Relaxed surfaces of Y2O3NB (P3m1)

Miller indices refer to the conventional cell with roughly a = 3.7 Å, c = 8.1 Å. A slab's termination, or an adsorbate's site, needn't be the most stable one. Unless it was free, the lattice is the bulk crystal's, which may come from another functional.

A (10-11) slab (4 B, 4 N, 12 O and 8 Y atoms), relaxed in r2SCAN with the first 14 atoms held:
28
Lattice="3.7043 0 0 1.8522 8.8498 0 0 0 25.8865" pbc="T T F"
O 3.704 5.253 10.64
N 3.704 0.263 10.994
B 3.704 1.472 11.464
Y 1.852 4.411 11.46
Y 3.704 7.516 11.52
O 3.704 2.687 11.937
O 1.852 6.46 12.257
O 1.852 4.09 13.63
N 3.704 7.949 13.983
Y 3.704 3.248 14.45
B 1.852 0.31 14.454
Y 1.852 6.353 14.51
O 1.852 1.524 14.926
O 3.704 5.297 15.247
O 1.852 6.589 7.689
N 1.852 1.351 8.153
Y 3.704 5.712 8.427
B 1.852 2.607 8.495
Y 1.852 8.708 8.591
O 1.852 3.861 8.884
O 3.704 7.659 9.368
O 3.704 2.895 16.593
N 1.852 6.719 17.166
Y 1.852 2.037 17.369
Y 3.704 5.047 17.455
B 1.852 7.983 17.497
O 3.704 0.406 17.798
O 1.852 3.978 18.239

A (11-20) slab (6 B, 6 N, 18 O and 12 Y atoms), relaxed in r2SCAN:
42
Lattice="6.4161 0 0 0 8.2479 0 0 0 24.5608" pbc="T T F"
O 5.672 5.734 7.222
B 6.267 4.607 7.451
O 4.387 1.382 7.616
Y 4.301 7.502 7.685
O 2.209 7.988 7.689
N 0.446 3.478 7.756
Y 2.282 2.042 7.876
Y 5.516 2.142 9.383
O 5.479 7.864 9.444
N 3.394 3.392 9.487
B 3.324 4.692 9.478
O 3.271 5.992 9.5
Y 1.212 7.422 9.506
O 1.211 1.368 9.603
O 4.465 1.379 11.294
O 0.149 6.001 11.345
Y 4.437 7.431 11.342
Y 2.32 2.099 11.433
N 0.193 3.401 11.379
B 0.172 4.698 11.359
O 2.301 7.919 11.372
Y 5.528 2.099 13.128
N 3.401 3.401 13.182
B 3.38 4.698 13.202
O 3.357 6.001 13.216
Y 1.229 7.431 13.219
O 5.509 7.919 13.189
O 1.257 1.379 13.267
O 4.419 1.368 14.958
N 0.186 3.392 15.073
B 0.116 4.692 15.083
O 0.063 5.992 15.061
Y 4.42 7.422 15.054
O 2.271 7.864 15.117
Y 2.307 2.142 15.178
Y 5.49 2.042 16.685
N 3.654 3.478 16.805
O 1.179 1.382 16.945
Y 1.093 7.502 16.876
O 5.417 7.988 16.872
B 3.059 4.607 17.109
O 2.464 5.734 17.338

A (10-10) slab (8 B, 8 N, 24 O and 16 Y atoms), relaxed in r2SCAN with the first 22 atoms held:
56
Lattice="7.4087 0 0 3.7043 8.2479 0 0 0 28.1322" pbc="T T F"
O 3.704 0.948 11.927
O 7.409 0.948 11.927
Y 3.704 6.768 11.927
Y 7.409 6.768 11.927
Y 1.852 1.435 12.997
Y 5.557 1.435 12.997
O 5.557 7.485 12.997
O 9.261 7.485 12.997
O 3.704 2.87 14.066
O 7.409 2.87 14.066
B 3.704 4.172 14.066
B 7.409 4.172 14.066
N 3.704 5.471 14.066
N 7.409 5.471 14.066
O 1.852 0.948 15.135
O 5.557 0.948 15.135
Y 5.557 6.768 15.135
Y 9.261 6.768 15.135
Y 3.704 1.435 16.205
Y 7.409 1.435 16.205
O 3.704 7.485 16.205
O 7.409 7.485 16.205
N 3.704 5.845 7.672
B 3.704 4.573 8.022
O 3.704 3.373 8.448
O 1.792 0.891 8.767
O 5.617 0.891 8.767
Y 5.414 6.952 8.837
Y 9.403 6.952 8.837
Y 3.704 1.474 9.657
O 7.409 7.365 9.653
Y 7.409 1.509 9.812
O 3.704 7.562 9.917
N 5.534 5.523 10.789
N 9.284 5.523 10.789
O 1.785 2.929 10.933
O 5.624 2.929 10.933
B 5.557 4.22 10.85
B 9.261 4.22 10.85
N 5.483 5.404 17.209
N 9.334 5.404 17.209
O 1.74 2.809 17.255
O 5.669 2.809 17.255
B 5.597 4.109 17.267
B 9.221 4.109 17.267
Y 3.704 6.74 18.233
O 7.409 0.834 18.275
Y 7.409 6.443 18.442
O 3.704 1.327 18.507
O 5.571 7.437 19.343
O 9.246 7.437 19.343
Y 1.754 1.259 19.371
Y 5.654 1.259 19.371
N 7.409 4.535 19.675
B 7.409 3.415 20.297
O 7.409 2.162 20.748

A (20-21) slab (7 B, 7 N, 21 O and 14 Y atoms), relaxed in r2SCAN with the first 18 atoms held:
49
Lattice="3.7043 0 0 1.8522 16.8048 0 0 0 26.462" pbc="T T F"
O 1.852 15.058 11.138
O 1.852 4.667 11.296
Y 3.704 0.636 11.601
Y 3.704 14.375 12.094
N 1.852 10.21 12.374
O 3.704 16.533 12.514
B 1.852 11.484 12.621
O 3.704 6.349 12.712
O 1.852 12.763 12.87
Y 3.704 8.733 13.176
Y 1.852 5.667 13.669
N 3.704 1.501 13.948
O 1.852 7.825 14.088
B 3.704 2.776 14.196
O 3.704 14.445 14.287
O 3.704 4.055 14.445
Y 1.852 0.024 14.75
Y 1.852 13.763 15.243
N 3.704 2.389 7.677
O 3.704 15.713 8.011
B 3.704 3.618 8.177
Y 1.852 1.126 8.486
O 3.704 4.741 8.754
Y 1.852 15.008 8.897
N 3.704 10.763 9.371
O 3.704 0.295 9.462
B 3.704 12.048 9.546
O 1.852 7.227 9.598
O 3.704 13.346 9.753
Y 1.852 9.36 10.089
Y 3.704 6.354 10.341
N 1.852 2.104 10.818
B 1.852 3.401 11.021
O 3.704 8.517 11.079
N 3.704 9.599 15.841
O 1.852 15.911 15.765
O 1.852 5.708 15.865
B 3.704 10.887 15.989
O 3.704 12.196 16.155
Y 1.852 7.977 16.294
Y 3.704 5.043 16.766
N 1.852 0.943 17.277
O 3.704 7.085 17.283
B 1.852 2.245 17.424
O 1.852 13.81 17.507
O 1.852 3.532 17.557
Y 1.852 16.259 17.887
Y 3.704 13.339 18.398
O 3.704 15.35 18.851
